Relaxed surfaces of Sn5Te6 (C2/m)

Miller indices refer to the conventional cell with roughly a = 7.7 Å, b = 13.3 Å, c = 7.7 Å, beta = 109.5°. A slab's termination, or an adsorbate's site, needn't be the most stable one. Unless it was free, the lattice is the bulk crystal's, which may come from another functional.

A (110) slab (10 Sn and 12 Te atoms), relaxed in RPBE:
22
Lattice="7.7979 0 0 -1.2873 7.7118 0 0 0 26.081" pbc="T T F"
Te 1.882 2.953 7.21
Sn 7.207 1.317 7.775
Te 3.027 7.104 8.191
Sn 0.831 5.179 8.867
Te 5.725 3.549 9.176
Sn 3.178 1.82 9.721
Te 0.494 0.17 10.307
Sn 4.332 6.161 10.786
Te 1.947 4.221 11.43
Sn 6.948 2.512 11.813
Te 4.55 0.748 12.487
Te 5.838 5.008 13.594
Sn 3.441 3.244 14.268
Te 0.644 1.535 14.651
Sn 4.769 7.306 15.295
Te 2.097 5.586 15.774
Sn -0.588 3.936 16.36
Te 4.663 2.207 16.905
Sn 1.76 0.577 17.214
Te 6.074 6.363 17.89
Sn 3.181 4.439 18.306
Te 0.708 2.803 18.871

A (110) slab with H added as an adsorbate (1 H, 10 Sn and 12 Te atoms), relaxed in RPBE with the first 15 atoms held:
23
Lattice="7.7979 0 0 -1.2873 7.7118 0 0 0 26.081" pbc="T T F"
Te 1.882 2.953 5.96
Sn 7.207 1.317 6.525
Te 3.027 7.104 6.941
Sn 0.831 5.179 7.617
Te 5.725 3.549 7.926
Sn 3.178 1.82 8.471
Te 0.494 0.17 9.057
Sn 4.332 6.161 9.536
Te 1.947 4.221 10.18
Sn 6.948 2.512 10.563
Te 4.55 0.748 11.237
Te 5.838 5.008 12.344
Sn 3.441 3.244 13.018
Te 0.644 1.535 13.401
Sn 4.769 7.306 14.045
Te 2.021 5.588 14.519
Sn -0.579 3.93 15.083
Te 4.489 2.178 15.699
Sn 1.786 0.641 15.998
Te 5.865 6.282 16.709
Sn 3.409 4.669 16.978
H 6.961 1.708 17.808
Te 0.512 2.717 17.873

A (110) slab with H added as an adsorbate (1 H, 10 Sn and 12 Te atoms), relaxed in RPBE with the first 15 atoms held:
23
Lattice="7.7979 0 0 -1.2873 7.7118 0 0 0 26.081" pbc="T T F"
Te 1.882 2.953 5.96
Sn 7.207 1.317 6.525
Te 3.027 7.104 6.941
Sn 0.831 5.179 7.617
Te 5.725 3.549 7.926
Sn 3.178 1.82 8.471
Te 0.494 0.17 9.057
Sn 4.332 6.161 9.536
Te 1.947 4.221 10.18
Sn 6.948 2.512 10.563
Te 4.55 0.748 11.237
Te 5.838 5.008 12.344
Sn 3.441 3.244 13.018
Te 0.644 1.535 13.401
Sn 4.769 7.306 14.045
Te 2.051 5.637 14.574
Sn 7.087 3.978 15.088
Te 4.613 2.227 15.802
Sn 1.646 0.514 16.018
Te 5.96 6.399 16.658
Sn 2.801 4.151 16.861
Te 0.55 2.763 17.758
H 3.47 5.142 18.119
